Relaxed structures from a DFT study of the coincidence interface of Si-terminated NiSi2(111) with N-terminated TiN(111)

They can include metastable forms and reference structures, such as a clean host or a free molecule. Learned potentials proposed many of the starting structures, and made any amorphous part.

A periodic cell (N48Ni36Si72Ti36), relaxed in r2SCAN with the first 45 atoms held:
192
Lattice="9.52 3.2978 0 -7.616 6.5957 0 -0.0159 -0.3525 24.9285" pbc="T T T"
Si -4.964 4.681 0.435
Si 1.019 1.516 0.648
Si -1.171 4.389 0.637
Si 2.385 4.844 0.636
Si 6.552 4.559 1.079
Si 0.596 7.954 1.076
Si -2.995 8.105 1.078
Ni -3.117 3.534 1.618
Ni -4.892 6.839 1.622
Ni 2.643 6.947 1.62
Ni 0.755 3.576 1.837
Ni 8.443 3.514 1.855
Ni 4.578 3.664 1.859
Ni -1.235 6.845 1.879
Si -1.126 2.441 2.373
Si 2.68 2.506 2.382
Si 6.468 2.477 2.434
Si 0.712 5.772 2.386
Si -3.064 5.688 2.46
Si 4.497 5.826 2.461
Si 2.739 9.096 2.466
Ti 0.306 1.656 23.102
Ti 2.287 3.661 23.087
Ti -0.454 4.377 23.074
Ti 3.211 0.944 23.229
Ti -2.504 2.222 23.224
Ti -3.348 4.911 23.204
Ti -6.318 5.461 23.218
Ti 4.212 5.913 23.226
Ti 1.45 6.527 23.233
Ti 8.033 2.756 23.29
Ti 5.094 3.204 23.29
Ti -1.447 7.036 23.261
N 4.813 1.485 24.325
N 1.895 2.041 24.268
N -0.888 2.814 24.26
N 6.697 3.858 24.329
N 1.159 4.834 24.259
N 0.177 7.631 24.326
N 0.099 0.089 24.43
N 3.753 4.257 24.425
N -1.688 5.34 24.394
N -3.789 3.319 24.479
N -4.71 5.871 24.478
N 3.059 7.093 24.489
Si -3.084 3.572 3.924
Si -4.925 6.856 3.925
Si 2.67 6.921 3.927
Si 0.756 3.587 4.045
Si 4.535 3.633 4.064
Si 8.424 3.588 4.06
Si -1.167 6.837 4.076
Ni 2.666 2.444 4.769
Ni -1.185 2.498 4.769
Ni 6.466 2.49 4.772
Ni -3.069 5.747 4.825
Ni 0.794 5.813 4.775
Ni 4.549 5.829 4.827
Ni 2.705 9.086 4.82
Si 0.745 1.398 5.533
Si -1.128 4.687 5.528
Si 2.664 4.67 5.526
Si 6.454 4.695 5.547
Si -3.055 7.967 5.543
Si 0.774 7.998 5.54
Si -4.954 4.695 5.6
Si -1.158 2.495 7.105
Si 2.653 2.486 7.102
Si 6.466 2.492 7.118
Si -3.056 5.787 7.134
Si 0.772 5.794 7.103
Si 4.576 5.82 7.135
Si 2.669 9.088 7.126
Ni 0.734 1.399 7.849
Ni -1.124 4.696 7.837
Ni 2.677 4.679 7.835
Ni -4.954 4.716 7.918
Ni 6.473 4.692 7.867
Ni -3.067 7.995 7.863
Ni 0.76 7.988 7.855
Si -3.012 3.604 8.636
Si 0.758 3.597 8.638
Si -1.141 6.875 8.619
Si 2.657 6.877 8.637
Si 4.579 3.614 8.661
Si 8.369 3.578 8.66
Si -4.994 6.925 8.685
Si 4.523 1.439 10.199
Si -4.951 4.74 10.224
Si 2.652 4.722 10.222
Si 0.657 1.421 10.276
Si -1.044 4.684 10.335
Si 6.557 4.745 10.27
Si 0.757 7.876 10.26
Ni 8.355 3.5 10.913
Ni 0.845 3.569 10.866
Ni 4.61 3.629 10.935
Ni -3.043 3.661 10.867
Ni -1.233 6.925 10.852
Ni 2.735 6.889 10.888
Ni -5.011 6.953 10.984
Si 6.452 2.485 11.743
Si 4.608 5.799 11.709
Si -3.081 5.859 11.672
Si 2.638 9.05 11.744
Si 2.734 2.569 11.789
Ni 0.713 5.811 12.05
Ni -1.11 2.491 12.196
Si 0.801 3.624 13.122
Si -3.022 3.683 13.106
Si 8.327 3.578 13.227
Si 2.583 6.766 13.207
Si -1.177 6.913 13.164
Si 4.616 3.626 13.384
Si -5.146 7.092 13.374
Ni -3.149 5.987 13.919
Ni 6.496 2.43 14.007
Ni 4.644 5.821 13.99
Ni 2.516 8.923 14.048
Ni 0.449 1.588 14.068
Ni 2.719 2.691 14.094
Si 0.525 5.666 14.342
Si -4.913 4.728 14.357
Si -1.456 2.638 14.59
Si 4.588 1.517 15.081
Si 0.527 7.895 15.194
Si 6.503 4.26 15.287
Si -1.645 4.982 15.262
Si 2.32 3.761 16.077
Si 4.295 6.027 16.146
Si 0.405 1.599 16.197
Si -6.225 5.45 16.203
N 4.771 1.562 16.874
N 3.773 4.45 16.936
N 0.192 7.674 16.933
N 0.236 -0.004 17.015
N 1.899 2.217 17.019
N 6.692 3.836 16.999
N 1.161 4.782 17.03
N -1.791 5.334 16.962
N 3.073 7.133 16.976
N -0.769 2.548 17.126
N -3.847 3.17 17.134
N -4.804 5.956 17.13
Ti -0.191 5.962 18.034
Ti -3.106 6.501 18.023
Ti 6.41 2.077 18.053
Ti -2.166 3.697 18.103
Ti -1.272 0.976 18.243
Ti 3.621 2.636 18.222
Ti 0.684 3.275 18.323
Ti 5.468 4.807 18.273
Ti 2.591 5.472 18.323
Ti 1.624 8.183 18.275
Ti 1.727 0.526 18.393
Ti -4.945 4.346 18.38
N -1.49 7.06 19.34
N 5.164 3.179 19.449
N -0.575 4.352 19.411
N -3.36 4.871 19.438
N 3.324 1.013 19.458
N 0.38 1.575 19.503
N -2.48 2.106 19.456
N 7.985 2.662 19.454
N 2.328 3.776 19.473
N -6.275 5.443 19.526
N 4.197 5.964 19.525
N 1.327 6.555 19.451
Ti -1.824 5.428 20.62
Ti 0.086 -0.074 20.74
Ti 4.847 1.555 20.691
Ti 2.011 2.129 20.71
Ti -0.883 2.665 20.685
Ti -3.742 3.202 20.726
Ti 6.721 3.755 20.725
Ti 3.897 4.331 20.729
Ti 1.037 4.912 20.676
Ti -4.638 5.97 20.723
Ti 2.941 7.105 20.749
Ti 0.105 7.636 20.697
N 1.661 0.47 21.934
N -1.249 1.037 21.949
N 3.61 2.621 21.947
N 0.712 3.237 21.86
N -2.142 3.808 21.907
N 2.642 5.424 21.932
N -0.207 6.02 21.926
N 6.431 2.118 22.009
N -4.986 4.33 21.976
N 5.468 4.85 21.984
N -3.05 6.52 21.961
N 1.653 8.194 21.983

A slab (N48Ni36Si72Ti36), relaxed in r2SCAN with the first 45 atoms held:
192
Lattice="9.52 3.2978 0 -7.616 6.5957 0 0 0 37.2706" pbc="T T F"
Ti 0.306 1.656 12.738
Ti 2.287 3.661 12.723
Ti -0.454 4.377 12.711
Ti -3.348 4.911 12.84
Ti -2.504 2.222 12.861
Ti 5.094 3.204 12.926
Ti 4.212 5.913 12.863
Ti 1.45 6.527 12.87
Ti -1.447 7.036 12.897
Ti -4.405 7.54 12.865
Ti 3.202 8.759 12.855
Ti 0.417 9.351 12.927
N 1.895 2.041 13.904
N -0.888 2.814 13.897
N 1.159 4.834 13.895
N 6.697 3.858 13.966
N -1.688 5.34 14.03
N 0.177 7.631 13.962
N -2.803 8.081 13.962
N 0.099 0.089 14.066
N -3.789 3.319 14.115
N 3.753 4.257 14.062
N -4.71 5.871 14.115
N 3.059 7.093 14.126
Si -4.98 4.329 15
Si 1.004 1.163 15.213
Si -1.187 4.036 15.202
Si 2.369 4.491 15.202
Si 6.536 4.207 15.644
Si 0.58 7.601 15.641
Si -3.011 7.752 15.643
Ni -3.132 3.182 16.183
Ni -4.908 6.486 16.187
Ni 2.627 6.594 16.185
Ni 0.74 3.223 16.402
Ni 8.427 3.162 16.421
Ni 4.562 3.312 16.424
Ni -1.251 6.493 16.444
Si -1.142 2.089 16.938
Si 2.664 2.154 16.947
Si -3.08 5.336 17.025
Si 0.696 5.419 16.951
Si 4.481 5.473 17.026
Si -1.163 8.72 16.999
Si 2.723 8.744 17.031
N 1.995 2.123 6.808
N -0.875 2.676 6.807
N 6.743 3.773 6.835
N 3.899 4.327 6.823
N 1.04 4.885 6.807
N -1.821 5.433 6.819
N -4.673 5.973 6.825
N 5.791 6.525 6.826
N 2.943 7.081 6.827
N 0.084 7.635 6.833
N -2.763 8.174 6.833
N 1.985 9.82 6.823
Ti -1.185 1.027 7.638
Ti 3.578 2.68 7.637
Ti 0.719 3.229 7.604
Ti -2.135 3.781 7.625
Ti -4.992 4.328 7.642
Ti 5.485 4.877 7.649
Ti 2.625 5.425 7.629
Ti -0.234 5.979 7.633
Ti -3.09 6.531 7.644
Ti -5.948 7.077 7.629
Ti 1.669 8.172 7.649
Ti -1.184 8.725 7.669
N 0.392 1.575 9.146
N 2.317 3.771 9.146
N -0.547 4.34 9.141
N 5.161 3.218 9.192
N -3.403 4.881 9.186
N -6.266 5.429 9.191
N 7.048 5.429 9.173
N 4.211 5.973 9.191
N 1.366 6.542 9.173
N -1.489 7.083 9.188
N -4.349 7.61 9.173
N 0.394 9.284 9.192
Ti 1.992 2.11 10.284
Ti -0.882 2.685 10.282
Ti 3.898 4.325 10.32
Ti 1.054 4.889 10.28
Ti -1.817 5.433 10.306
Ti -4.673 5.965 10.343
Ti -7.534 6.525 10.321
Ti 5.786 6.53 10.343
Ti 2.952 7.085 10.349
Ti 6.732 3.783 10.374
Ti 0.102 7.642 10.368
Ti -2.766 8.159 10.367
N 0.72 3.228 11.485
N -2.138 3.797 11.546
N 3.586 2.63 11.575
N -4.993 4.329 11.604
N 8.289 4.347 11.577
N 5.463 4.866 11.608
N 2.64 5.42 11.556
N -0.191 6.012 11.565
N -3.069 6.52 11.597
N -5.959 7.066 11.556
N 1.669 8.198 11.607
N -1.183 8.729 11.653
Si -3.105 3.206 18.491
Si -4.942 6.484 18.494
Si 2.649 6.558 18.493
Si 0.741 3.214 18.614
Si 8.411 3.228 18.629
Si 4.515 3.265 18.63
Si -1.186 6.47 18.644
Ni -1.204 2.135 19.35
Ni 2.652 2.065 19.342
Ni 0.775 5.441 19.341
Ni -1.165 8.724 19.326
Ni -3.086 5.373 19.398
Ni 4.521 5.46 19.393
Ni 2.685 8.721 19.407
Si 0.727 1.034 20.122
Si -1.147 4.32 20.117
Si 2.641 4.293 20.097
Si 6.43 4.33 20.116
Si -3.061 7.594 20.115
Si 0.749 7.626 20.108
Si -4.973 4.322 20.177
Si -1.18 2.126 21.686
Si 2.648 2.088 21.676
Si -3.077 5.4 21.708
Si 0.753 5.411 21.669
Si 4.544 5.436 21.699
Si -1.167 8.722 21.671
Si 2.647 8.719 21.715
Ni -1.14 4.325 22.447
Ni 2.65 4.276 22.411
Ni 6.439 4.325 22.445
Ni -3.051 7.605 22.438
Ni 0.719 7.609 22.43
Ni 0.718 1.035 22.461
Ni -4.975 4.327 22.507
Si -3.043 3.219 23.243
Si 4.57 3.211 23.238
Si 8.338 3.222 23.225
Si 2.628 6.487 23.177
Si -4.989 6.551 23.244
Si 0.736 3.216 23.272
Si -1.169 6.492 23.27
Si -4.975 4.344 24.807
Si 2.663 4.281 24.758
Si -3.06 7.617 24.781
Si 0.706 7.571 24.765
Si 0.64 1.08 24.897
Si -1.145 4.257 24.866
Si 6.52 4.354 24.851
Ni 2.616 6.466 25.437
Ni 8.322 3.123 25.487
Ni 4.577 3.206 25.528
Ni -3.08 3.257 25.512
Ni -4.97 6.581 25.524
Ni 0.798 3.271 25.574
Ni -1.192 6.496 25.581
Si 4.546 5.425 26.236
Si 2.652 8.678 26.174
Si 2.661 2.153 26.394
Si -3.113 5.428 26.377
Si 0.722 5.434 26.377
Si -1.179 8.706 26.375
Ni -1.125 2.045 26.871
Si -3.033 3.215 27.826
Si 8.346 3.164 27.826
Si 2.578 6.453 27.809
Si 0.667 3.197 27.928
Si 4.515 3.25 27.891
Si -5.039 6.6 27.913
Si -1.218 6.572 27.953
Ni 4.529 5.486 28.434
Ni 2.668 8.579 28.357
Ni 2.67 2.212 28.719
Ni -3.135 5.432 28.664
Ni 0.673 5.433 28.686
Ni -1.203 8.778 28.686
Ni 0.502 1.056 28.893
Si -1.349 2.126 29.317
Si -3.099 7.631 29.416
Si 0.774 7.716 29.447
Si 2.655 4.443 29.473
Si -1.238 4.484 29.486
Si 4.5 7.623 29.541
Si 6.11 4.3 29.686
Si 2.575 9.072 30.576
Si 1.628 1.544 30.769
Si 4.35 5.478 30.853

A slab (N48Ni36Si72Ti36), relaxed in r2SCAN with the first 45 atoms held:
192
Lattice="9.52 3.2978 0 -7.616 6.5957 0 0 0 36.9785" pbc="T T F"
Ti 2.287 3.661 16.443
Ti -0.454 4.377 16.431
Ti 0.306 1.656 16.458
Ti -2.504 2.222 16.581
Ti 5.094 3.204 16.646
Ti -3.348 4.911 16.56
Ti 4.212 5.913 16.583
Ti 1.45 6.527 16.59
Ti -1.447 7.036 16.617
Ti -4.405 7.54 16.585
Ti 3.202 8.759 16.575
Ti 0.417 9.351 16.647
N 1.895 2.041 17.624
N -0.888 2.814 17.617
N 1.159 4.834 17.615
N 6.697 3.858 17.686
N 0.177 7.631 17.682
N -2.803 8.081 17.682
N 0.099 0.089 17.786
N -3.789 3.319 17.835
N 3.753 4.257 17.782
N -1.688 5.34 17.75
N -4.71 5.871 17.835
N 3.059 7.093 17.845
Si -4.98 4.329 18.72
Si 1.004 1.163 18.933
Si -1.187 4.036 18.922
Si 2.369 4.491 18.921
Si 6.536 4.207 19.364
Si 0.58 7.601 19.361
Si -3.011 7.752 19.363
Ni -3.132 3.182 19.903
Ni -4.908 6.486 19.907
Ni 2.627 6.594 19.905
Ni 0.74 3.223 20.122
Ni 8.427 3.162 20.14
Ni 4.562 3.312 20.144
Ni -1.251 6.493 20.164
Si -1.142 2.089 20.658
Si 2.664 2.154 20.667
Si -3.08 5.336 20.745
Si 0.696 5.419 20.671
Si 4.481 5.473 20.746
Si -1.163 8.72 20.719
Si 2.723 8.744 20.751
Si -1.31 6.97 6.84
Si -2.934 3.67 6.911
Si 8.249 3.395 7.025
Si -5.09 4.638 6.974
Si 4.434 3.594 7.103
Si 0.791 3.706 7.145
Si -5.157 7.034 7.18
Ni -3.227 5.903 7.283
Si 2.457 6.573 7.277
Ni 0.405 1.515 7.363
Ni 6.341 2.488 7.4
Ni 4.663 5.774 7.456
Ni 2.532 8.888 7.547
Ni 0.409 5.774 7.565
Ni 2.595 2.569 7.69
Si -1.339 2.601 8.398
Si 0.451 7.846 8.5
Si -3.045 8.042 8.485
Si -1.556 5.111 8.58
Si 6.403 4.315 8.659
Si 0.584 1.511 9.511
Si 2.274 3.842 9.476
Si -6.159 5.441 9.548
Si 4.273 6.001 9.53
N -0.761 2.515 10.197
N 3.746 4.455 10.316
N -1.782 5.346 10.298
N 3.099 7.149 10.329
N 0.194 7.691 10.262
N -2.839 8.143 10.255
N 1.941 2.231 10.386
N 6.672 3.839 10.354
N 1.141 4.809 10.422
N -7.329 6.576 10.356
N -4.764 5.948 10.464
N 5.669 6.459 10.483
Ti -0.19 5.972 11.39
Ti -3.091 6.489 11.389
Ti -1.184 8.691 11.404
Ti -2.193 3.729 11.482
Ti 3.627 2.634 11.586
Ti 8.265 4.282 11.559
Ti 5.472 4.815 11.645
Ti 1.638 8.188 11.608
Ti 0.658 3.267 11.651
Ti -4.932 4.337 11.742
Ti 2.588 5.478 11.723
Ti -5.873 7.101 11.765
N -1.483 7.067 12.698
N 0.37 1.582 12.82
N 5.164 3.18 12.807
N 2.31 3.774 12.82
N -0.575 4.353 12.754
N -3.353 4.877 12.8
N 7.051 5.405 12.796
N 1.322 6.569 12.806
N -4.281 7.612 12.817
N 0.373 9.266 12.783
N -6.267 5.442 12.879
N 4.201 5.964 12.888
Ti -0.88 2.664 14.027
Ti 1.029 4.912 14.03
Ti -1.812 5.423 13.978
Ti 0.112 7.644 14.048
Ti 2 2.13 14.053
Ti 6.723 3.762 14.069
Ti 3.899 4.333 14.093
Ti -4.627 5.969 14.08
Ti -7.539 6.535 14.074
Ti 5.781 6.504 14.076
Ti 2.94 7.113 14.109
Ti -2.766 8.153 14.054
N 0.708 3.235 15.214
N 3.606 2.621 15.302
N -2.137 3.806 15.263
N -4.983 4.331 15.337
N 8.274 4.34 15.301
N 5.468 4.851 15.341
N 2.638 5.425 15.289
N -0.206 6.027 15.283
N -3.048 6.52 15.32
N -5.954 7.064 15.285
N 1.653 8.203 15.34
N -1.182 8.721 15.364
Si -3.099 3.21 22.211
Si -4.942 6.494 22.215
Si 2.652 6.557 22.213
Si 0.74 3.215 22.338
Si 8.406 3.229 22.351
Si 4.521 3.267 22.353
Si -1.186 6.47 22.368
Ni -1.203 2.134 23.069
Ni 2.657 2.079 23.064
Ni -3.088 5.381 23.113
Ni 0.775 5.439 23.053
Ni 4.534 5.462 23.098
Ni -1.165 8.72 23.054
Ni 2.683 8.723 23.099
Si 0.731 1.032 23.841
Si -1.151 4.32 23.841
Si 2.651 4.311 23.822
Si 0.757 7.624 23.832
Si -4.978 4.326 23.892
Si 6.435 4.331 23.854
Si -3.064 7.596 23.856
Si -1.176 2.122 25.423
Si 2.653 2.113 25.405
Si -3.088 5.404 25.429
Si 0.748 5.406 25.39
Si 4.565 5.447 25.411
Si -1.159 8.715 25.411
Si 2.644 8.724 25.41
Ni 2.671 4.32 26.128
Ni 0.742 7.596 26.141
Ni 0.734 1.031 26.163
Ni -4.996 4.336 26.201
Ni -1.158 4.322 26.163
Ni 6.449 4.317 26.181
Ni -3.062 7.611 26.178
Si -3.074 3.225 26.971
Si 0.752 3.23 26.953
Si 4.571 3.222 26.975
Si 8.358 3.21 26.961
Si -4.991 6.539 26.983
Si -1.163 6.496 26.973
Si 2.642 6.512 26.963
Si 2.718 4.34 28.502
Si -5.026 4.369 28.537
Si 0.727 7.546 28.508
Si -3.064 7.616 28.543
Si 0.673 1.069 28.636
Si -1.168 4.235 28.637
Si 6.531 4.356 28.643
Ni 8.366 3.049 29.196
Ni 4.585 3.214 29.247
Ni -3.213 3.301 29.208
Ni 0.89 3.311 29.187
Ni -1.183 6.489 29.246
Ni 2.642 6.512 29.257
Ni -4.982 6.557 29.256
Ni -1.158 2.121 29.449
Si 2.668 2.149 29.942
Si -3.098 5.429 29.947
Si 0.74 5.419 29.946
Si -1.152 8.683 29.94
Si 4.547 5.415 29.953
Si 2.65 8.714 29.954

A slab (N48Ni35Si70Ti36), relaxed in r2SCAN with the first 45 atoms held:
189
Lattice="9.52 3.2978 0 -7.616 6.5957 0 0 0 35.9571" pbc="T T F"
Ti 0.306 1.656 12.738
Ti 2.287 3.661 12.723
Ti -0.454 4.377 12.711
Ti -3.348 4.911 12.84
Ti -2.504 2.222 12.861
Ti 5.094 3.204 12.926
Ti 4.212 5.913 12.863
Ti 1.45 6.527 12.87
Ti -1.447 7.036 12.897
Ti -4.405 7.54 12.865
Ti 3.202 8.759 12.855
Ti 0.417 9.351 12.927
N 1.895 2.041 13.904
N -0.888 2.814 13.897
N 1.159 4.834 13.895
N 6.697 3.858 13.966
N -1.688 5.34 14.03
N 0.177 7.631 13.962
N -2.803 8.081 13.962
N 0.099 0.089 14.066
N -3.789 3.319 14.115
N 3.753 4.257 14.062
N -4.71 5.871 14.115
N 3.059 7.093 14.126
Si -4.98 4.329 15
Si 1.004 1.163 15.213
Si -1.187 4.036 15.202
Si 2.369 4.491 15.202
Si 6.536 4.207 15.644
Si 0.58 7.601 15.641
Si -3.011 7.752 15.643
Ni -3.132 3.182 16.183
Ni -4.908 6.486 16.187
Ni 2.627 6.594 16.185
Ni 0.74 3.223 16.402
Ni 8.427 3.162 16.421
Ni 4.562 3.312 16.424
Ni -1.251 6.493 16.444
Si -1.142 2.089 16.938
Si 2.664 2.154 16.947
Si -3.08 5.336 17.025
Si 0.696 5.419 16.951
Si 4.481 5.473 17.026
Si -1.163 8.72 16.999
Si 2.723 8.744 17.031
N 1.996 2.125 6.809
N -0.874 2.678 6.808
N -3.728 3.229 6.827
N 6.744 3.775 6.836
N 3.9 4.328 6.824
N 1.041 4.887 6.808
N -1.82 5.435 6.82
N -4.672 5.974 6.826
N 2.943 7.083 6.828
N 0.084 7.637 6.834
N -2.762 8.176 6.834
N 1.985 9.822 6.824
Ti -1.184 1.029 7.639
Ti 3.579 2.682 7.638
Ti 0.72 3.23 7.605
Ti -2.134 3.782 7.626
Ti -4.992 4.329 7.642
Ti 2.626 5.426 7.63
Ti -0.233 5.98 7.634
Ti -3.09 6.533 7.645
Ti -5.947 7.078 7.63
Ti 5.485 4.878 7.65
Ti 1.67 8.173 7.65
Ti -1.183 8.727 7.67
N 0.393 1.575 9.146
N 2.317 3.772 9.146
N -0.547 4.341 9.142
N 5.162 3.219 9.193
N -3.403 4.882 9.187
N -6.265 5.43 9.192
N 7.048 5.43 9.174
N 4.211 5.974 9.192
N 1.366 6.543 9.174
N -1.489 7.084 9.189
N -4.349 7.611 9.173
N 0.394 9.285 9.193
Ti 1.992 2.112 10.285
Ti -0.881 2.685 10.282
Ti 3.898 4.326 10.321
Ti 1.054 4.889 10.281
Ti -1.817 5.434 10.306
Ti -4.672 5.966 10.343
Ti -7.533 6.526 10.322
Ti 5.786 6.53 10.343
Ti 2.952 7.086 10.349
Ti 6.732 3.783 10.374
Ti 0.102 7.642 10.369
Ti -2.766 8.16 10.368
N 0.72 3.228 11.486
N -2.138 3.798 11.547
N 3.587 2.63 11.575
N -4.993 4.329 11.606
N 8.289 4.347 11.577
N 5.463 4.866 11.609
N 2.64 5.421 11.557
N -0.191 6.013 11.566
N -3.068 6.521 11.598
N -5.958 7.066 11.557
N 1.669 8.198 11.608
N -1.183 8.729 11.653
Si -3.107 3.21 18.488
Si -4.941 6.494 18.491
Si 2.651 6.56 18.491
Si 0.74 3.224 18.617
Si 8.411 3.227 18.628
Si 4.517 3.269 18.631
Si -1.187 6.474 18.645
Ni -1.206 2.137 19.339
Ni 2.654 2.08 19.343
Ni 0.774 5.451 19.348
Ni -1.164 8.724 19.331
Ni -3.091 5.379 19.394
Ni 4.522 5.462 19.393
Ni 2.691 8.722 19.394
Si 0.73 1.035 20.109
Si -1.151 4.324 20.109
Si 2.641 4.309 20.111
Si 6.431 4.333 20.12
Si -3.064 7.599 20.12
Si 0.757 7.636 20.12
Si -4.972 4.323 20.182
Si -1.179 2.127 21.668
Si 2.651 2.111 21.67
Si -3.081 5.408 21.698
Si 0.751 5.435 21.673
Si 4.543 5.441 21.697
Si -1.163 8.723 21.673
Si 2.663 8.718 21.698
Ni 0.73 1.035 22.441
Ni -1.152 4.329 22.441
Ni 2.645 4.311 22.443
Ni -4.972 4.324 22.52
Ni 6.444 4.324 22.458
Ni -3.061 7.615 22.457
Ni 0.744 7.631 22.458
Si -3.058 3.225 23.248
Si 0.741 3.225 23.238
Si 4.548 3.219 23.242
Si 8.353 3.23 23.241
Si -4.975 6.531 23.247
Si -1.157 6.524 23.241
Si 2.64 6.515 23.248
Si 0.738 1.032 24.783
Si -4.971 4.325 24.821
Si -1.157 4.326 24.783
Si 2.644 4.32 24.784
Si 6.452 4.324 24.79
Si -3.064 7.623 24.789
Si 0.74 7.625 24.79
Ni -3.056 3.225 25.571
Ni 0.741 3.226 25.567
Ni 4.548 3.225 25.568
Ni 8.358 3.229 25.568
Ni -4.974 6.534 25.57
Ni -1.161 6.522 25.567
Ni 2.638 6.516 25.571
Si -3.068 5.427 26.349
Si 4.552 5.425 26.349
Si -1.162 8.723 26.349
Si 2.644 8.721 26.349
Si -1.159 2.126 26.358
Si 2.645 2.131 26.358
Si 0.739 5.422 26.358
Si -3.061 3.226 27.94
Si 0.742 3.227 27.94
Si 4.549 3.226 27.938
Si 8.358 3.228 27.938
Si -4.972 6.529 27.939
Si -1.161 6.524 27.938
Si 2.642 6.521 27.939
Ni -1.16 2.127 28.64
Ni 2.645 2.13 28.64
Ni -3.068 5.427 28.629
Ni 0.74 5.424 28.64
Ni 4.551 5.426 28.629
Ni -1.162 8.723 28.63
Ni 2.646 8.722 28.629
Si 0.743 1.026 29.349
Si -4.97 4.326 29.342
Si -1.165 4.326 29.349
Si 2.647 4.328 29.349
Si 6.454 4.325 29.347
Si -3.066 7.625 29.347
Si 0.741 7.624 29.347
